Relaxed point defects in As16S17 (P1)

Each is one defect in a periodic cell, named by the atoms that it adds and removes. Nearby atoms may have rearranged, and its site needn't be the most stable one. Unless it was free, the lattice is the bulk crystal's, which may come from another functional.

Mn in place of one As atom (As31MnS34, atomic moments summing to 3.8 μB), loosely relaxed in r2SCAN+rVV10:
66
Lattice="-6.4998 6.8631 -0.2156 -7.1003 -7.0244 -0.5449 -4.185 2.5795 17.9534" pbc="T T T"
As -10.784 -0.299 0.004
As -3.945 -0.059 0.342
S -7.222 -1.774 0.426
S -7.263 1.492 0.847
S -6.993 5.126 0.847
S -7.518 -5.496 0.857
S -10.945 -2.082 1.367
S -4.128 -1.891 1.639
S -10.878 1.166 1.688
S -4.17 1.39 2.019
As -6.204 -1.647 2.418
As -12.927 0.797 2.507
As -6.232 0.935 2.755
As -5.886 5.231 2.782
As -8.901 -3.348 3.903
As -8.861 3.464 4.034
S -10.857 2.671 4.467
As -9.04 6.064 4.471
As -8.925 -0.864 4.599
S -3.876 3.069 4.979
S -11.036 -0.618 5.287
S -4.624 -0.364 5.252
S -7.681 -4.161 5.659
Mn -5.377 -2.486 5.839
S -7.775 2.767 5.874
As -11.788 -2.613 6.046
S -7.733 -1.001 6.539
S -8.017 6.135 6.5
As -8.218 -2.994 7.537
As -8.49 4.163 7.51
S -10.685 4.026 7.574
S -10.442 -3.022 7.802
As -12.151 1.154 8.37
As -5.272 1.198 8.679
As -9.676 1.051 9.165
S -12.877 -0.763 9.284
S -6.18 -0.615 9.648
As -2.845 1.035 9.623
S -13.01 2.453 9.99
S -6.13 2.624 10.182
S -9.721 -0.833 10.407
S -9.555 6.014 10.608
S -10.159 -4.629 10.854
S -9.85 2.41 10.928
As -11.784 -0.769 11.241
As -5.138 -0.639 11.619
As -11.832 1.808 11.77
As -5.134 1.946 12.077
As -7.66 -2.341 13.083
As -14.887 0.018 13.053
As -7.326 4.582 13.197
As -8.347 0.049 13.605
S -9.781 -2.963 13.661
S -9.507 4.174 13.72
S -12.903 4.098 14.689
S -13.578 0.492 14.761
As -9.832 6.129 14.805
As -10.198 -1.124 14.914
S -6.228 4.124 15.103
S -6.983 0.587 15.249
As -13.758 -1.313 16.099
As -13.387 5.586 16.308
S -9.112 -1.492 16.831
S -8.915 5.775 16.815
As -17.428 2.428 17.139
As -10.562 2.612 17.352

Mn in place of one As atom (As31MnS34, charge +1, atomic moments summing to 2.9 μB), relaxed in r2SCAN+rVV10:
66
Lattice="-6.4998 6.8631 -0.2156 -7.1003 -7.0244 -0.5449 -4.185 2.5795 17.9534" pbc="T T T"
As -10.671 -0.309 0.082
S -7.194 -1.759 0.405
As -3.932 -0.047 0.378
S -7.454 -5.546 0.887
S -7.258 1.501 0.854
S -6.876 5.072 0.853
S -10.823 -2.11 1.444
S -4.121 -1.885 1.668
S -10.823 1.145 1.776
S -4.176 1.378 2.089
As -6.213 -1.636 2.409
As -12.888 0.735 2.542
As -6.259 0.931 2.766
As -5.799 5.172 2.799
As -8.842 -3.466 3.905
As -8.829 3.548 3.999
As -8.935 -0.965 4.35
S -10.957 2.954 4.29
As -8.942 6.054 4.508
S -4.615 -0.518 5.149
S -3.769 2.933 5.116
S -10.988 -0.692 5.172
Mn -5.639 -2.427 5.635
S -7.511 -4.112 5.715
S -7.979 2.761 5.908
As -11.7 -2.638 6.084
S -7.594 -0.94 6.262
S -8.133 6.075 6.59
S -11.019 4.084 7.369
As -8.11 -2.804 7.527
As -8.81 4.118 7.525
S -10.311 -2.847 7.844
As -12.168 1.123 8.306
As -5.297 1.378 8.702
S -12.889 -0.801 9.21
As -9.73 1.109 9.23
S -6.249 -0.462 9.562
As -2.868 1.091 9.61
S -13.113 2.429 9.87
S -6.118 2.719 10.289
S -9.782 -0.763 10.477
S -9.635 6.013 10.474
S -10.156 -4.679 10.912
S -10.024 2.473 10.963
As -11.883 -0.765 11.219
As -5.202 -0.649 11.527
As -12.025 1.807 11.721
As -5.131 1.9 12.134
As -7.728 -2.287 13.016
As -14.901 -0.016 13.186
As -7.3 4.562 13.292
S -9.848 -2.852 13.639
As -8.324 0.1 13.646
S -9.483 4.139 13.795
S -12.933 4.038 14.56
S -13.559 0.449 14.866
As -10.155 -1.06 14.98
As -9.789 6.04 14.974
S -6.152 4.07 15.163
S -6.882 0.532 15.251
As -13.667 -1.389 16.175
As -13.302 5.487 16.235
S -9.016 -1.533 16.846
S -8.816 5.64 16.954
As -17.309 2.398 17.17
As -10.527 2.642 17.348

Mn in place of one As atom (As31MnS34, charge -2, atomic moments summing to 3.7 μB), relaxed in r2SCAN+rVV10:
66
Lattice="-6.4998 6.8631 -0.2156 -7.1003 -7.0244 -0.5449 -4.185 2.5795 17.9534" pbc="T T T"
As -10.872 -0.136 -0.085
As -4.08 -0.099 0.3
S -7.386 -1.749 0.447
S -7.045 5.192 0.479
S -7.667 -5.485 0.811
S -7.351 1.511 0.867
S -11.029 -2.021 1.114
S -4.256 -1.925 1.582
S -11.077 1.199 1.678
S -4.254 1.329 2.005
As -6.325 -1.665 2.452
As -13.116 0.665 2.458
As -5.995 5.138 2.488
As -6.316 0.89 2.789
As -8.944 -3.185 3.931
As -9.001 3.446 3.983
S -11.096 2.853 4.351
As -9.103 5.956 4.455
As -9.144 -0.924 4.553
S -11.353 -0.739 4.939
S -3.859 2.985 4.867
S -4.766 -0.63 5.118
S -7.928 2.683 5.8
S -7.422 -4.18 5.939
Mn -5.611 -2.603 6.041
As -4.854 4.335 6.363
S -8.15 5.998 6.498
S -7.239 -1.202 6.996
As -8.514 4.006 7.544
S -10.503 -2.878 7.552
As -8.181 -3.073 7.716
S -10.698 3.873 7.757
As -12.069 1.104 8.424
As -5.266 1.171 8.83
As -9.624 1.028 9.225
S -12.826 -0.805 9.394
As -2.797 1.118 9.625
S -6.03 -0.639 9.945
S -12.931 2.411 10.059
S -6.082 2.627 10.33
S -9.647 -0.873 10.463
S -9.365 6.145 10.726
S -10.042 -4.475 10.804
S -9.774 2.373 11.01
As -11.707 -0.8 11.315
As -11.4 6.36 11.634
As -11.756 1.77 11.837
As -4.95 2.083 12.178
As -7.474 -2.325 13.114
As -14.932 0.066 13.188
As -7.213 4.677 13.237
As -8.027 0.131 13.446
S -9.656 -2.82 13.58
S -9.362 4.081 13.734
As -10.096 -0.846 14.589
S -12.946 4.121 14.85
As -9.826 5.97 14.885
S -13.687 0.52 14.957
S -6.088 4.201 15.125
S -6.822 0.636 15.23
As -13.769 -1.361 16.202
As -13.529 5.702 16.366
S -9.293 -1.138 16.649
S -8.923 5.566 16.878
As -11.004 -4.253 17.194
As -10.706 2.61 17.363

Mn in place of one As atom (As31MnS34, charge -3, atomic moments summing to 4.3 μB), loosely relaxed in r2SCAN+rVV10:
66
Lattice="-6.4998 6.8631 -0.2156 -7.1003 -7.0244 -0.5449 -4.185 2.5795 17.9534" pbc="T T T"
As -10.872 -0.137 -0.092
As -4.057 -0.074 0.286
S -7.358 -1.716 0.431
S -7.05 5.202 0.504
S -7.657 -5.445 0.792
S -7.32 1.547 0.877
S -11.023 -2.001 1.141
S -4.244 -1.911 1.558
S -11.055 1.235 1.648
S -4.224 1.345 2
As -6.304 -1.645 2.438
As -13.095 0.719 2.437
As -5.984 5.186 2.511
As -6.281 0.909 2.792
As -8.953 -3.198 3.959
As -8.992 3.416 3.973
S -11.083 2.834 4.327
As -9.153 -0.922 4.523
As -9.077 5.937 4.462
S -11.363 -0.742 4.896
S -3.863 2.965 4.893
S -4.728 -0.606 5.117
S -7.915 2.649 5.794
S -7.452 -4.178 5.989
Mn -5.587 -2.593 6.058
As -4.861 4.347 6.366
S -8.117 5.971 6.505
S -7.253 -1.161 7.008
S -10.509 -2.819 7.546
As -8.498 3.972 7.544
As -8.177 -3.02 7.746
S -10.674 3.849 7.777
As -12.088 1.048 8.475
As -5.277 1.139 8.837
As -9.642 0.982 9.313
S -12.857 -0.814 9.489
As -2.804 1.097 9.623
S -6.035 -0.664 9.955
S -12.962 2.411 10.043
S -6.095 2.587 10.341
S -9.72 -0.889 10.551
S -9.375 6.128 10.723
S -10.051 -4.501 10.803
S -9.826 2.363 11.067
As -11.815 -0.74 11.469
As -11.404 6.329 11.64
As -11.842 1.785 11.875
As -4.951 2.047 12.182
As -7.55 -2.384 13.082
As -14.82 0.097 13.093
As -7.236 4.714 13.212
As -8.108 0.073 13.355
S -9.716 -2.887 13.595
S -9.393 4.119 13.799
As -10.134 -0.898 14.573
S -12.942 4.093 14.775
S -13.616 0.53 14.916
As -9.848 5.997 14.937
S -6.844 0.613 15.095
S -6.078 4.206 15.084
As -13.713 -1.336 16.158
As -13.451 5.707 16.268
S -9.221 -1.151 16.601
S -8.868 5.587 16.884
As -17.508 2.607 16.986
As -10.681 2.655 17.362

Mn in place of one As atom (As31MnS34, charge -1, atomic moments summing to 4.4 μB), relaxed in r2SCAN+rVV10:
66
Lattice="-6.4998 6.8631 -0.2156 -7.1003 -7.0244 -0.5449 -4.185 2.5795 17.9534" pbc="T T T"
As -10.793 -0.401 -0.052
As -3.976 -0.124 0.367
S -7.241 -1.829 0.518
S -7.536 -5.586 0.685
S -6.988 5.026 0.78
S -7.268 1.444 0.92
S -10.963 -2.132 1.38
S -10.917 1.117 1.574
S -4.13 -1.95 1.657
S -4.168 1.314 2.059
As -12.982 0.781 2.381
As -6.182 -1.704 2.512
As -5.92 5.201 2.749
As -6.218 0.859 2.841
As -8.824 3.508 3.928
As -8.784 -3.168 4.06
S -10.812 2.625 4.269
As -9.092 6.031 4.497
As -9.191 -0.676 4.585
S -11.361 -0.747 5.136
S -3.674 2.96 5.06
S -4.729 -0.582 5.253
S -7.685 2.801 5.749
S -7.543 -3.765 5.924
Mn -5.184 -2.753 6.046
S -8.033 6.086 6.507
S -8.162 -0.516 6.586
As -4.73 4.256 6.58
As -8.275 4.075 7.529
As -8.301 -2.491 7.657
S -10.495 -2.94 7.841
S -10.463 3.872 7.845
As -12.081 1.203 8.254
As -5.228 1.249 8.707
S -12.885 -0.729 9.117
As -9.706 1.235 9.232
S -6.077 -0.607 9.636
As -2.785 1.088 9.6
S -13.083 2.47 9.824
S -6.105 2.605 10.273
S -9.767 -0.727 10.435
S -9.452 6.054 10.589
S -10.107 -4.61 10.86
As -11.885 -0.772 11.114
S -10.047 2.45 11.088
As -11.527 6.202 11.39
As -12.079 1.783 11.699
As -5.054 1.909 12.12
As -7.654 -2.264 12.991
As -14.924 -0.039 13.081
As -7.317 4.528 13.243
S -9.799 -2.807 13.552
As -8.229 0.142 13.564
S -9.485 4.098 13.808
S -12.949 4.048 14.595
As -10.142 -0.972 14.826
S -13.589 0.457 14.761
As -9.814 6.043 14.903
S -6.164 4.098 15.125
S -6.868 0.544 15.25
As -13.704 -1.34 16.121
As -13.391 5.506 16.254
S -9.125 -1.45 16.751
S -8.852 5.703 16.891
As -17.419 2.289 17.03
As -10.611 2.554 17.424

V in place of one As atom (As31S34V, atomic moments summing to 1.6 μB), relaxed in r2SCAN+rVV10:
66
Lattice="-6.4998 6.8631 -0.2156 -7.1003 -7.0244 -0.5449 -4.185 2.5795 17.9534" pbc="T T T"
As -10.734 -0.246 -0.025
As -3.965 -0.061 0.352
S -7.263 -1.734 0.469
S -6.931 5.127 0.706
S -7.501 -5.516 0.876
S -7.258 1.528 0.904
S -10.879 -2.086 1.27
S -4.145 -1.894 1.645
S -10.868 1.152 1.705
S -4.148 1.374 2.056
As -6.214 -1.616 2.449
As -12.914 0.705 2.504
As -5.839 5.149 2.658
As -6.214 0.952 2.804
As -8.82 -3.392 3.928
As -8.837 3.56 3.919
S -10.95 2.936 4.301
As -8.938 6.045 4.44
As -8.904 -0.915 4.492
S -3.773 3 5.036
S -10.992 -0.667 5.218
S -4.603 -0.523 5.159
S -7.517 -4.142 5.724
V -5.577 -2.473 5.816
S -7.959 2.767 5.841
As -11.72 -2.644 6.06
S -7.599 -0.979 6.427
S -8.113 6.052 6.539
As -8.095 -2.903 7.545
S -10.967 4.048 7.515
As -8.679 4.094 7.509
S -10.357 -2.951 7.808
As -12.181 1.141 8.386
As -5.29 1.299 8.726
As -9.716 1.077 9.217
S -12.9 -0.787 9.291
As -2.852 1.047 9.609
S -6.22 -0.513 9.671
S -13.062 2.43 10.002
S -6.095 2.69 10.282
S -9.756 -0.806 10.455
S -9.587 5.997 10.544
S -10.112 -4.663 10.874
S -9.929 2.426 10.974
As -11.832 -0.782 11.26
As -5.138 -0.625 11.617
As -11.909 1.784 11.8
As -5.078 1.941 12.134
As -7.64 -2.323 13.072
As -14.972 -0.025 13.15
As -7.317 4.566 13.245
S -9.796 -2.845 13.612
As -8.214 0.102 13.562
S -9.481 4.07 13.77
S -12.958 4.05 14.703
As -10.157 -0.969 14.819
S -13.651 0.454 14.845
As -9.841 5.97 14.939
S -6.155 4.1 15.113
S -6.876 0.562 15.25
As -13.721 -1.39 16.147
As -13.422 5.563 16.309
S -9.163 -1.374 16.777
S -8.868 5.594 16.914
As -17.378 2.49 17.09
As -10.586 2.646 17.392

V in place of one As atom (As31S34V, charge -1, atomic moments summing to 0.9 μB), loosely relaxed in r2SCAN+rVV10:
66
Lattice="-6.4998 6.8631 -0.2156 -7.1003 -7.0244 -0.5449 -4.185 2.5795 17.9534" pbc="T T T"
As -10.795 -0.223 -0.038
As -4.002 -0.06 0.323
S -7.29 -1.742 0.401
S -6.992 5.129 0.672
S -7.548 -5.521 0.925
S -7.284 1.51 0.905
S -10.92 -2.093 1.203
S -4.162 -1.922 1.576
S -10.909 1.143 1.715
S -4.187 1.34 2.046
As -6.238 -1.695 2.387
As -12.938 0.655 2.535
As -5.869 5.108 2.618
As -6.247 0.874 2.797
As -8.871 3.529 3.927
As -8.851 -3.374 3.981
S -10.98 2.931 4.356
As -8.952 6.016 4.406
As -8.956 -0.957 4.565
S -3.792 2.959 4.96
S -11.044 -0.718 5.248
S -4.61 -0.575 5.167
S -7.408 -4.11 5.739
S -7.935 2.723 5.809
V -5.532 -2.502 5.969
S -7.477 -0.996 6.446
S -8.063 6.05 6.476
As -4.706 4.281 6.606
As -8.556 4.093 7.467
As -7.654 -2.895 7.595
S -10.849 4.047 7.621
S -10.52 -3.093 7.736
As -12.167 1.151 8.444
As -5.282 1.397 8.783
As -9.687 1.011 9.214
S -12.919 -0.738 9.388
As -2.856 1.139 9.585
S -6.202 -0.465 9.738
S -12.981 2.469 10.079
S -9.741 -0.874 10.441
S -6.115 2.707 10.407
S -9.52 6.069 10.56
S -10.072 -4.599 10.875
S -9.821 2.373 10.976
As -11.788 -0.77 11.307
As -5.067 -0.59 11.639
As -11.8 1.798 11.841
As -5.009 1.966 12.192
As -7.566 -2.313 13.108
As -14.962 0.014 13.141
As -7.299 4.607 13.231
As -8.167 0.115 13.549
S -9.735 -2.847 13.602
S -9.466 4.1 13.734
As -10.153 -0.95 14.75
S -12.939 4.071 14.776
S -13.679 0.47 14.875
As -9.865 6.005 14.88
S -6.175 4.128 15.119
S -6.899 0.571 15.294
As -13.779 -1.382 16.164
As -13.489 5.58 16.363
S -9.238 -1.341 16.747
S -8.934 5.618 16.869
As -17.45 2.519 17.102
As -10.62 2.657 17.363

V in place of one As atom (As31S34V, charge -2, atomic moments summing to 1.7 μB), loosely relaxed in r2SCAN+rVV10:
66
Lattice="-6.4998 6.8631 -0.2156 -7.1003 -7.0244 -0.5449 -4.185 2.5795 17.9534" pbc="T T T"
As -10.805 -0.242 -0.078
As -4.007 -0.102 0.334
S -7.301 -1.767 0.512
S -7 5.14 0.64
S -7.551 -5.513 0.88
S -7.266 1.499 0.95
S -10.942 -2.101 1.172
S -4.156 -1.942 1.611
S -10.921 1.134 1.664
S -4.152 1.333 2.027
As -6.202 -1.672 2.499
As -12.948 0.665 2.504
As -5.887 5.116 2.6
As -6.192 0.882 2.853
As -8.916 -3.35 3.994
As -8.874 3.449 3.981
S -10.971 2.85 4.319
As -8.937 5.978 4.45
As -8.996 -0.939 4.605
S -3.892 3.024 4.892
S -4.589 -0.572 5.137
S -11.103 -0.697 5.261
S -7.506 -4.142 5.729
V -5.617 -2.529 5.914
S -7.894 2.684 5.858
S -7.528 -1.001 6.467
S -8.064 6.009 6.524
As -4.834 4.305 6.555
As -8.585 4.038 7.533
As -7.682 -2.918 7.59
S -10.809 3.986 7.628
S -10.679 -3.156 7.697
As -12.087 1.245 8.391
As -5.263 1.425 8.764
As -9.645 1.041 9.19
S -12.911 -0.663 9.325
As -2.851 1.145 9.569
S -6.19 -0.464 9.751
S -12.939 2.522 10.053
S -9.742 -0.863 10.408
S -6.121 2.707 10.411
S -9.51 6.092 10.576
S -10.067 -4.565 10.846
S -9.789 2.378 10.976
As -11.804 -0.74 11.241
As -5.064 -0.573 11.643
As -11.783 1.819 11.811
As -4.994 1.987 12.182
As -7.56 -2.303 13.081
As -14.955 0.03 13.111
As -7.29 4.623 13.208
As -8.155 0.124 13.522
S -9.731 -2.838 13.58
S -9.459 4.105 13.709
As -10.148 -0.937 14.716
S -12.946 4.077 14.758
As -9.858 6.013 14.846
S -13.682 0.475 14.859
S -6.171 4.135 15.098
S -6.894 0.579 15.273
As -13.801 -1.38 16.142
As -13.5 5.589 16.343
S -9.251 -1.316 16.723
S -8.953 5.621 16.845
As -17.458 2.521 17.064
As -10.648 2.607 17.429

V in place of one As atom (As31S34V, charge +2, atomic moments summing to 1.5 μB), loosely relaxed in r2SCAN+rVV10:
66
Lattice="-6.4998 6.8631 -0.2156 -7.1003 -7.0244 -0.5449 -4.185 2.5795 17.9534" pbc="T T T"
As -10.65 -0.34 0.079
S -7.195 -1.794 0.405
As -3.912 -0.083 0.388
S -7.4 -5.522 0.805
S -7.245 1.493 0.805
S -6.876 5.079 0.87
S -10.841 -2.114 1.458
S -4.135 -1.896 1.698
S -10.788 1.147 1.741
S -4.175 1.378 2.057
As -6.232 -1.627 2.417
As -12.867 0.795 2.493
As -6.266 0.956 2.738
As -5.811 5.219 2.822
As -8.827 -3.373 3.864
As -8.881 3.667 3.939
S -10.987 2.991 4.348
As -8.928 -0.887 4.404
As -9.025 6.138 4.488
S -3.751 2.974 5.054
S -10.993 -0.681 5.219
S -4.7 -0.479 5.211
S -7.504 -4.067 5.666
V -5.517 -2.442 5.894
S -8.049 2.82 5.862
As -11.702 -2.66 6.06
S -7.63 -0.952 6.338
S -8.222 6.175 6.598
As -8.138 -2.856 7.515
S -10.94 4.13 7.542
As -8.616 4.178 7.529
S -10.348 -2.951 7.836
As -12.212 1.135 8.282
As -5.306 1.339 8.718
S -12.924 -0.812 9.14
As -9.768 1.122 9.187
S -6.306 -0.481 9.585
As -2.92 1.061 9.734
S -13.172 2.405 9.873
S -6.163 2.736 10.237
S -9.798 -0.774 10.404
S -9.699 5.977 10.598
S -10.226 -4.663 11.004
S -10.067 2.446 10.954
As -11.897 -0.813 11.138
As -5.294 -0.659 11.556
As -12.061 1.757 11.697
As -5.24 1.939 12.11
As -7.797 -2.275 12.986
As -14.795 -0.129 13.082
As -7.218 4.403 13.41
As -8.256 0.14 13.591
S -9.924 -2.771 13.67
S -9.414 3.972 13.851
S -12.99 3.967 14.49
S -13.476 0.4 14.752
As -9.692 5.963 14.885
As -10.06 -0.955 14.999
S -6.746 0.479 15.146
S -6.133 4.004 15.331
As -13.662 -1.329 16.215
As -13.221 5.446 16.169
S -8.923 -1.469 16.846
S -8.819 5.712 16.923
As -17.284 2.361 17.143
As -10.515 2.593 17.35

V in place of one As atom (As31S34V, charge +1, atomic moments summing to 0.9 μB), relaxed in r2SCAN+rVV10:
66
Lattice="-6.4998 6.8631 -0.2156 -7.1003 -7.0244 -0.5449 -4.185 2.5795 17.9534" pbc="T T T"
As -10.681 -0.332 0.082
S -7.19 -1.75 0.344
As -3.93 -0.018 0.371
S -7.271 1.509 0.838
S -7.434 -5.522 0.86
S -6.91 5.094 0.897
S -10.857 -2.118 1.459
S -4.136 -1.867 1.646
S -10.807 1.132 1.77
S -4.197 1.394 2.082
As -6.239 -1.642 2.36
As -12.882 0.778 2.531
As -6.282 0.93 2.749
As -5.821 5.212 2.833
As -8.816 -3.398 3.894
As -8.89 3.636 3.897
S -11.002 2.991 4.328
As -8.92 -0.91 4.408
As -9.006 6.107 4.436
S -3.744 2.966 5.085
S -10.985 -0.668 5.208
S -4.675 -0.503 5.195
S -7.503 -4.087 5.705
S -8.028 2.786 5.806
V -5.517 -2.452 5.898
As -11.689 -2.64 6.069
S -7.609 -0.938 6.335
S -8.167 6.116 6.53
As -8.128 -2.831 7.53
S -10.898 4.107 7.517
As -8.572 4.134 7.492
S -10.341 -2.891 7.848
As -12.185 1.111 8.3
As -5.306 1.375 8.745
S -12.894 -0.816 9.192
As -9.737 1.1 9.196
S -6.251 -0.48 9.585
As -2.866 1.073 9.617
S -13.119 2.411 9.873
S -9.774 -0.778 10.436
S -6.1 2.686 10.368
S -9.614 5.97 10.447
S -10.126 -4.729 10.942
S -10.016 2.457 10.936
As -11.867 -0.786 11.194
As -5.173 -0.709 11.53
As -12.009 1.786 11.71
As -5.091 1.83 12.186
As -7.782 -2.262 13.008
As -14.827 -0.1 13.081
As -7.259 4.45 13.344
S -9.881 -2.867 13.661
As -8.418 0.1 13.685
S -9.466 4.093 13.791
S -12.928 4.05 14.503
S -13.536 0.438 14.78
As -9.779 6.068 14.843
As -10.176 -1.117 15.064
S -6.934 0.534 15.247
S -6.188 4.052 15.279
As -13.731 -1.315 16.191
As -13.272 5.475 16.202
S -8.967 -1.598 16.881
S -8.889 5.763 16.879
As -17.317 2.38 17.172
As -10.524 2.671 17.326
